Relaxed crystal structures

MnSi31B16P16 (C2), relaxed in r2SCAN:
{"group": "C2", "cell": {"a": 22.086, "b": 9.924, "c": 9.949, "beta": 116.5}, "sites": [["Mn", "2a", 0, 0, 0], ["Si", "2a", 0, 0.4976, 0], ["Si", "2b", 0, 0.4975, 0.5], ["Si", "2b", 0, 0.9968, 0.5], ["Si", "4c", 0.0008, 0.6987, 0.2507], ["Si", "4c", 0.0016, 0.1972, 0.2521], ["Si", "4c", 0.1243, 0.473, 0.8992], ["Si", "4c", 0.1244, 0.7236, 0.1017], ["Si", "4c", 0.1248, 0.2227, 0.6015], ["Si", "4c", 0.1252, 0.473, 0.4001], ["Si", "4c", 0.1253, 0.7227, 0.6014], ["Si", "4c", 0.1253, 0.9711, 0.8995], ["Si", "4c", 0.1259, 0.2233, 0.1037], ["Si", "4c", 0.1262, 0.9708, 0.4033], ["Si", "4c", 0.2495, 0.4486, 0.249], ["Si", "4c", 0.2499, 0.2469, 0.4998], ["Si", "4c", 0.25, 0.2469, 1], ["Si", "4c", 0.2499, 0.4481, 0.7499], ["B", "4c", 0.0621, 0.599, 0.9374], ["B", "4c", 0.0633, 0.0968, 0.4394], ["B", "4c", 0.0627, 0.5978, 0.4385], ["B", "4c", 0.0655, 0.1051, 0.9338], ["B", "4c", 0.1874, 0.3476, 0.5629], ["B", "4c", 0.1876, 0.349, 0.0618], ["B", "4c", 0.1875, 0.8471, 0.0634], ["B", "4c", 0.1887, 0.8474, 0.5659], ["P", "4c", 0.0618, 0.348, 0.6874], ["P", "4c", 0.0623, 0.8473, 0.6875], ["P", "4c", 0.0628, 0.3484, 0.1881], ["P", "4c", 0.0642, 0.8495, 0.1939], ["P", "4c", 0.1874, 0.5975, 0.8127], ["P", "4c", 0.1874, 0.5979, 0.3123], ["P", "4c", 0.1877, 0.0967, 0.3139], ["P", "4c", 0.1876, 0.0978, 0.8127]]}

RhSi31B16P16 (C2), relaxed in r2SCAN:
{"group": "C2", "cell": {"a": 22.055, "b": 9.919, "c": 9.941, "beta": 116.47}, "sites": [["Rh", "2a", 0, 0, 0], ["Si", "2a", 0, 0.5036, 0], ["Si", "2b", 0, 0.003, 0.5], ["Si", "2b", 0, 0.5037, 0.5], ["Si", "4c", 0.0009, 0.7051, 0.2503], ["Si", "4c", 0.0023, 0.2023, 0.2522], ["Si", "4c", 0.1243, 0.4792, 0.8993], ["Si", "4c", 0.1239, 0.7303, 0.1012], ["Si", "4c", 0.1247, 0.229, 0.6017], ["Si", "4c", 0.1252, 0.479, 0.4002], ["Si", "4c", 0.1254, 0.7288, 0.6013], ["Si", "4c", 0.1252, 0.9761, 0.8997], ["Si", "4c", 0.1261, 0.229, 0.1049], ["Si", "4c", 0.1259, 0.9773, 0.4028], ["Si", "4c", 0.2495, 0.4548, 0.2488], ["Si", "4c", 0.25, 0.253, 0.0001], ["Si", "4c", 0.2499, 0.2531, 0.5], ["Si", "4c", 0.2499, 0.4541, 0.7499], ["B", "4c", 0.062, 0.6051, 0.9374], ["B", "4c", 0.0634, 0.1029, 0.4402], ["B", "4c", 0.0629, 0.6041, 0.4384], ["B", "4c", 0.0638, 0.1076, 0.9363], ["B", "4c", 0.1874, 0.3536, 0.563], ["B", "4c", 0.1874, 0.3548, 0.0616], ["B", "4c", 0.1875, 0.8529, 0.0637], ["B", "4c", 0.1887, 0.8534, 0.5656], ["P", "4c", 0.0617, 0.3538, 0.688], ["P", "4c", 0.0622, 0.8532, 0.6873], ["P", "4c", 0.0629, 0.3546, 0.1883], ["P", "4c", 0.0629, 0.8585, 0.1912], ["P", "4c", 0.1873, 0.1041, 0.8131], ["P", "4c", 0.1873, 0.6035, 0.8127], ["P", "4c", 0.1872, 0.6046, 0.3121], ["P", "4c", 0.1878, 0.1027, 0.3145]]}

PdSi31B16P16 (C2), relaxed in r2SCAN:
{"group": "C2", "cell": {"a": 22.06, "b": 9.902, "c": 9.968, "beta": 116.35}, "sites": [["Pd", "2a", 0, 0, 0], ["Si", "2a", 0, 0.504, 0], ["Si", "2b", 0, 0.0028, 0.5], ["Si", "2b", 0, 0.5034, 0.5], ["Si", "4c", 0.0016, 0.7055, 0.2515], ["Si", "4c", 0.0027, 0.2015, 0.2534], ["Si", "4c", 0.1234, 0.7316, 0.1027], ["Si", "4c", 0.1238, 0.4797, 0.8989], ["Si", "4c", 0.1247, 0.2291, 0.6023], ["Si", "4c", 0.1253, 0.4786, 0.4003], ["Si", "4c", 0.1255, 0.9752, 0.8989], ["Si", "4c", 0.1259, 0.2285, 0.105], ["Si", "4c", 0.1256, 0.7283, 0.6018], ["Si", "4c", 0.1274, 0.976, 0.4074], ["Si", "4c", 0.2487, 0.4543, 0.2472], ["Si", "4c", 0.2498, 0.2527, 0.4994], ["Si", "4c", 0.25, 0.2528, 0.9998], ["Si", "4c", 0.2499, 0.4542, 0.7499], ["B", "4c", 0.0616, 0.6066, 0.9374], ["B", "4c", 0.063, 0.6036, 0.4389], ["B", "4c", 0.0639, 0.1026, 0.4414], ["B", "4c", 0.0652, 0.111, 0.9324], ["B", "4c", 0.187, 0.3549, 0.0602], ["B", "4c", 0.1875, 0.8528, 0.0641], ["B", "4c", 0.1875, 0.3535, 0.5633], ["B", "4c", 0.1898, 0.8531, 0.5689], ["P", "4c", 0.0615, 0.3541, 0.6879], ["P", "4c", 0.0621, 0.8527, 0.6869], ["P", "4c", 0.0628, 0.3543, 0.1881], ["P", "4c", 0.0649, 0.8595, 0.1994], ["P", "4c", 0.1873, 0.6034, 0.8129], ["P", "4c", 0.187, 0.6045, 0.3119], ["P", "4c", 0.1876, 0.1021, 0.3146], ["P", "4c", 0.1876, 0.1041, 0.8132]]}

AgSi31B16P16 (C2), relaxed in r2SCAN:
{"group": "C2", "cell": {"a": 22.118, "b": 9.942, "c": 9.952, "beta": 116.4}, "sites": [["Ag", "2a", 0, 0, 0], ["Si", "2a", 0, 0.4964, 0], ["Si", "2b", 0, 0.4965, 0.5], ["Si", "2b", 0, 0.9954, 0.5], ["Si", "4c", 0.0015, 0.6967, 0.2514], ["Si", "4c", 0.0022, 0.1964, 0.253], ["Si", "4c", 0.1242, 0.4722, 0.8988], ["Si", "4c", 0.1243, 0.7218, 0.1031], ["Si", "4c", 0.1245, 0.2214, 0.6009], ["Si", "4c", 0.1253, 0.4715, 0.4004], ["Si", "4c", 0.1252, 0.7212, 0.6016], ["Si", "4c", 0.126, 0.9689, 0.8991], ["Si", "4c", 0.1273, 0.2248, 0.1052], ["Si", "4c", 0.1265, 0.9677, 0.404], ["Si", "4c", 0.2499, 0.2449, 0.4994], ["Si", "4c", 0.2498, 0.4475, 0.2494], ["Si", "4c", 0.2499, 0.4467, 0.7499], ["Si", "4c", 0.2498, 0.7457, 0.0001], ["B", "4c", 0.0619, 0.5978, 0.9372], ["B", "4c", 0.0635, 0.0947, 0.4394], ["B", "4c", 0.063, 0.5958, 0.4394], ["B", "4c", 0.0702, 0.1135, 0.9291], ["B", "4c", 0.1874, 0.8453, 0.064], ["B", "4c", 0.1875, 0.3459, 0.5629], ["B", "4c", 0.1884, 0.3498, 0.0615], ["B", "4c", 0.189, 0.8456, 0.5672], ["P", "4c", 0.0617, 0.3473, 0.6868], ["P", "4c", 0.062, 0.8456, 0.6875], ["P", "4c", 0.0629, 0.3474, 0.1879], ["P", "4c", 0.0659, 0.8447, 0.1986], ["P", "4c", 0.1874, 0.5963, 0.8127], ["P", "4c", 0.1876, 0.0949, 0.3136], ["P", "4c", 0.1877, 0.0974, 0.812], ["P", "4c", 0.1877, 0.5958, 0.3127]]}

FeSi31B16P16 (C2), relaxed in r2SCAN:
{"group": "C2", "cell": {"a": 22.019, "b": 9.922, "c": 9.911, "beta": 116.54}, "sites": [["Fe", "2a", 0, 0, 0], ["Si", "2a", 0, 0.5043, 0], ["Si", "2b", 0, 0.0039, 0.5], ["Si", "2b", 0, 0.5043, 0.5], ["Si", "4c", 0.0006, 0.7063, 0.249], ["Si", "4c", 0.002, 0.2032, 0.2502], ["Si", "4c", 0.1237, 0.7308, 0.1002], ["Si", "4c", 0.124, 0.9773, 0.9011], ["Si", "4c", 0.1244, 0.9788, 0.3981], ["Si", "4c", 0.1252, 0.229, 0.1041], ["Si", "4c", 0.1246, 0.2293, 0.6015], ["Si", "4c", 0.1246, 0.4793, 0.8997], ["Si", "4c", 0.1253, 0.4803, 0.4004], ["Si", "4c", 0.1252, 0.7299, 0.601], ["Si", "4c", 0.25, 0.2535, 0.0001], ["Si", "4c", 0.25, 0.2541, 0.5005], ["Si", "4c", 0.25, 0.4549, 0.75], ["Si", "4c", 0.2499, 0.9555, 0.75], ["B", "4c", 0.0611, 0.1044, 0.9404], ["B", "4c", 0.0623, 0.6049, 0.9373], ["B", "4c", 0.063, 0.1041, 0.4388], ["B", "4c", 0.0628, 0.6055, 0.4379], ["B", "4c", 0.1875, 0.3545, 0.0627], ["B", "4c", 0.1873, 0.3544, 0.5631], ["B", "4c", 0.1874, 0.8537, 0.0634], ["B", "4c", 0.1877, 0.8547, 0.5625], ["P", "4c", 0.0595, 0.8618, 0.1804], ["P", "4c", 0.0618, 0.3538, 0.6885], ["P", "4c", 0.0622, 0.8543, 0.6877], ["P", "4c", 0.0629, 0.3559, 0.1885], ["P", "4c", 0.1868, 0.1041, 0.8136], ["P", "4c", 0.1874, 0.6042, 0.8126], ["P", "4c", 0.1872, 0.6057, 0.3118], ["P", "4c", 0.1879, 0.1039, 0.3143]]}

CuSi31B16P16 (C2), relaxed in r2SCAN:
{"group": "C2", "cell": {"a": 22.035, "b": 9.932, "c": 9.921, "beta": 116.3}, "sites": [["Cu", "2a", 0, 0, 0], ["Si", "2a", 0, 0.5087, 0], ["Si", "2b", 0, 0.0079, 0.5], ["Si", "2b", 0, 0.5083, 0.5], ["Si", "4c", 0.0025, 0.2073, 0.2507], ["Si", "4c", 0.0016, 0.7099, 0.2505], ["Si", "4c", 0.1244, 0.2332, 0.6012], ["Si", "4c", 0.1242, 0.4839, 0.8991], ["Si", "4c", 0.1238, 0.7344, 0.1028], ["Si", "4c", 0.124, 0.9808, 0.9015], ["Si", "4c", 0.1252, 0.7337, 0.6018], ["Si", "4c", 0.1262, 0.2355, 0.1047], ["Si", "4c", 0.1255, 0.4839, 0.4008], ["Si", "4c", 0.1258, 0.9801, 0.4017], ["Si", "4c", 0.25, 0.2574, 0.4998], ["Si", "4c", 0.25, 0.4589, 0.75], ["Si", "4c", 0.2499, 0.7577, 0.0001], ["Si", "4c", 0.2498, 0.9594, 0.7508], ["B", "4c", 0.062, 0.6102, 0.9372], ["B", "4c", 0.0633, 0.1073, 0.4388], ["B", "4c", 0.063, 0.6088, 0.439], ["B", "4c", 0.065, 0.1192, 0.9361], ["B", "4c", 0.1875, 0.3581, 0.5633], ["B", "4c", 0.1872, 0.8574, 0.0641], ["B", "4c", 0.188, 0.3607, 0.0619], ["B", "4c", 0.1885, 0.8582, 0.5658], ["P", "4c", 0.0615, 0.3585, 0.6877], ["P", "4c", 0.0618, 0.8582, 0.6878], ["P", "4c", 0.0631, 0.3604, 0.1885], ["P", "4c", 0.0632, 0.8625, 0.1909], ["P", "4c", 0.1866, 0.109, 0.8134], ["P", "4c", 0.1874, 0.6083, 0.8129], ["P", "4c", 0.1876, 0.1076, 0.3139], ["P", "4c", 0.1878, 0.6086, 0.3124]]}

RuSi31B16P16 (C2), relaxed in r2SCAN:
{"group": "C2", "cell": {"a": 22.061, "b": 9.937, "c": 9.927, "beta": 116.58}, "sites": [["Ru", "2a", 0, 0, 0], ["Si", "2a", 0, 0.5028, 0], ["Si", "2b", 0, 0.0024, 0.5], ["Si", "2b", 0, 0.5034, 0.5], ["Si", "4c", 0.0004, 0.7038, 0.2497], ["Si", "4c", 0.0019, 0.2035, 0.2521], ["Si", "4c", 0.1242, 0.7285, 0.1005], ["Si", "4c", 0.1247, 0.2283, 0.6013], ["Si", "4c", 0.1248, 0.4783, 0.8996], ["Si", "4c", 0.1253, 0.479, 0.4003], ["Si", "4c", 0.1251, 0.7286, 0.6009], ["Si", "4c", 0.125, 0.9764, 0.9], ["Si", "4c", 0.1248, 0.9775, 0.3992], ["Si", "4c", 0.1262, 0.2295, 0.1046], ["Si", "4c", 0.25, 0.2526, 0.5003], ["Si", "4c", 0.25, 0.4536, 0.75], ["Si", "4c", 0.2499, 0.7525, 0.9998], ["Si", "4c", 0.2499, 0.9546, 0.7498], ["B", "4c", 0.0623, 0.6032, 0.9373], ["B", "4c", 0.063, 0.1028, 0.4392], ["B", "4c", 0.0634, 0.1068, 0.9375], ["B", "4c", 0.0628, 0.6038, 0.4384], ["B", "4c", 0.1873, 0.3532, 0.5629], ["B", "4c", 0.1874, 0.8524, 0.0633], ["B", "4c", 0.1879, 0.3543, 0.0627], ["B", "4c", 0.1878, 0.8531, 0.5631], ["P", "4c", 0.0611, 0.8564, 0.1849], ["P", "4c", 0.062, 0.3534, 0.6878], ["P", "4c", 0.0622, 0.8529, 0.6876], ["P", "4c", 0.063, 0.3545, 0.1886], ["P", "4c", 0.1872, 0.1035, 0.8129], ["P", "4c", 0.1874, 0.6031, 0.8125], ["P", "4c", 0.1874, 0.604, 0.3122], ["P", "4c", 0.1878, 0.1026, 0.3141]]}

CoSi31B16P16 (C2), relaxed in r2SCAN:
{"group": "C2", "cell": {"a": 22.024, "b": 9.905, "c": 9.927, "beta": 116.39}, "sites": [["Co", "2a", 0, 0, 0], ["Si", "2a", 0, 0.5054, 0], ["Si", "2b", 0, 0.0047, 0.5], ["Si", "2b", 0, 0.505, 0.5], ["Si", "4c", 0.0011, 0.7078, 0.2496], ["Si", "4c", 0.0024, 0.2032, 0.2509], ["Si", "4c", 0.1242, 0.4805, 0.8995], ["Si", "4c", 0.1235, 0.7325, 0.1014], ["Si", "4c", 0.1242, 0.9775, 0.9009], ["Si", "4c", 0.1253, 0.2293, 0.1046], ["Si", "4c", 0.1247, 0.2301, 0.6018], ["Si", "4c", 0.1254, 0.4808, 0.4004], ["Si", "4c", 0.1254, 0.7304, 0.6015], ["Si", "4c", 0.1257, 0.9783, 0.4018], ["Si", "4c", 0.2499, 0.2542, 1], ["Si", "4c", 0.25, 0.2546, 0.5002], ["Si", "4c", 0.2496, 0.4559, 0.2487], ["Si", "4c", 0.2499, 0.4557, 0.75], ["B", "4c", 0.0618, 0.107, 0.9387], ["B", "4c", 0.062, 0.6071, 0.9374], ["B", "4c", 0.0634, 0.1045, 0.4396], ["B", "4c", 0.0629, 0.6062, 0.4381], ["B", "4c", 0.1871, 0.3554, 0.0617], ["B", "4c", 0.1874, 0.3552, 0.5633], ["B", "4c", 0.1875, 0.8544, 0.0638], ["B", "4c", 0.1885, 0.8552, 0.5652], ["P", "4c", 0.0617, 0.3546, 0.6885], ["P", "4c", 0.0621, 0.855, 0.6876], ["P", "4c", 0.0616, 0.8641, 0.1869], ["P", "4c", 0.0629, 0.3565, 0.1885], ["P", "4c", 0.1869, 0.105, 0.8137], ["P", "4c", 0.1873, 0.605, 0.8128], ["P", "4c", 0.1872, 0.6064, 0.3117], ["P", "4c", 0.1879, 0.1044, 0.3147]]}

CoSi31B16P16 (C2), relaxed in r2SCANh:
{"group": "C2", "cell": {"a": 22.007, "b": 9.894, "c": 9.918, "beta": 116.41}, "sites": [["Co", "2a", 0, 0, 0], ["Si", "2a", 0, 0.5044, 0], ["Si", "2b", 0, 0.0034, 0.5], ["Si", "2b", 0, 0.5036, 0.5], ["Si", "4c", 0.0012, 0.7064, 0.25], ["Si", "4c", 0.0024, 0.2029, 0.2518], ["Si", "4c", 0.1242, 0.4794, 0.8995], ["Si", "4c", 0.1237, 0.7311, 0.1018], ["Si", "4c", 0.1248, 0.2289, 0.6018], ["Si", "4c", 0.1254, 0.4796, 0.4005], ["Si", "4c", 0.1253, 0.7291, 0.6014], ["Si", "4c", 0.1246, 0.9763, 0.9004], ["Si", "4c", 0.1255, 0.2287, 0.1049], ["Si", "4c", 0.1259, 0.9769, 0.4022], ["Si", "4c", 0.25, 0.2534, 0.5001], ["Si", "4c", 0.2499, 0.253, 1], ["Si", "4c", 0.2496, 0.4546, 0.2488], ["Si", "4c", 0.25, 0.4546, 0.7501], ["B", "4c", 0.062, 0.606, 0.9374], ["B", "4c", 0.0634, 0.1033, 0.4397], ["B", "4c", 0.0631, 0.1082, 0.937], ["B", "4c", 0.0628, 0.6047, 0.4382], ["B", "4c", 0.1872, 0.3545, 0.0617], ["B", "4c", 0.1875, 0.354, 0.5633], ["B", "4c", 0.1875, 0.8532, 0.0637], ["B", "4c", 0.1886, 0.8539, 0.5655], ["P", "4c", 0.0618, 0.3537, 0.6883], ["P", "4c", 0.0621, 0.8537, 0.6875], ["P", "4c", 0.0624, 0.8613, 0.1889], ["P", "4c", 0.0629, 0.3555, 0.1885], ["P", "4c", 0.1871, 0.1039, 0.8135], ["P", "4c", 0.1873, 0.6038, 0.8128], ["P", "4c", 0.1873, 0.6049, 0.3119], ["P", "4c", 0.1879, 0.1032, 0.3146]]}

NiSi31B16P16 (C2), relaxed in r2SCAN:
{"group": "C2", "cell": {"a": 22, "b": 9.949, "c": 9.906, "beta": 116.42}, "sites": [["Ni", "2a", 0, 0, 0], ["Si", "2a", 0, 0.5065, 0], ["Si", "2b", 0, 0.0061, 0.5], ["Si", "2b", 0, 0.5061, 0.5], ["Si", "4c", 0.0011, 0.7072, 0.2501], ["Si", "4c", 0.0022, 0.2062, 0.2502], ["Si", "4c", 0.1233, 0.9791, 0.902], ["Si", "4c", 0.1245, 0.2313, 0.6012], ["Si", "4c", 0.1239, 0.7318, 0.1015], ["Si", "4c", 0.1246, 0.4814, 0.8994], ["Si", "4c", 0.1251, 0.7319, 0.6014], ["Si", "4c", 0.1246, 0.9794, 0.3985], ["Si", "4c", 0.1257, 0.2334, 0.104], ["Si", "4c", 0.1256, 0.4822, 0.401], ["Si", "4c", 0.2493, 0.9577, 0.7499], ["Si", "4c", 0.25, 0.2557, 0.5001], ["Si", "4c", 0.2498, 0.7557, 1], ["Si", "4c", 0.2499, 0.957, 0.2499], ["B", "4c", 0.0623, 0.1136, 0.9391], ["B", "4c", 0.0622, 0.607, 0.9371], ["B", "4c", 0.063, 0.1059, 0.4383], ["B", "4c", 0.063, 0.6069, 0.4389], ["B", "4c", 0.1874, 0.3563, 0.5634], ["B", "4c", 0.1871, 0.8556, 0.0638], ["B", "4c", 0.1881, 0.358, 0.0627], ["B", "4c", 0.1877, 0.8565, 0.5633], ["P", "4c", 0.0611, 0.8597, 0.1852], ["P", "4c", 0.0616, 0.3562, 0.6879], ["P", "4c", 0.0618, 0.8564, 0.6879], ["P", "4c", 0.0631, 0.3588, 0.1887], ["P", "4c", 0.1862, 0.1068, 0.8138], ["P", "4c", 0.1874, 0.6064, 0.8127], ["P", "4c", 0.1876, 0.1061, 0.3135], ["P", "4c", 0.1879, 0.6069, 0.3124]]}
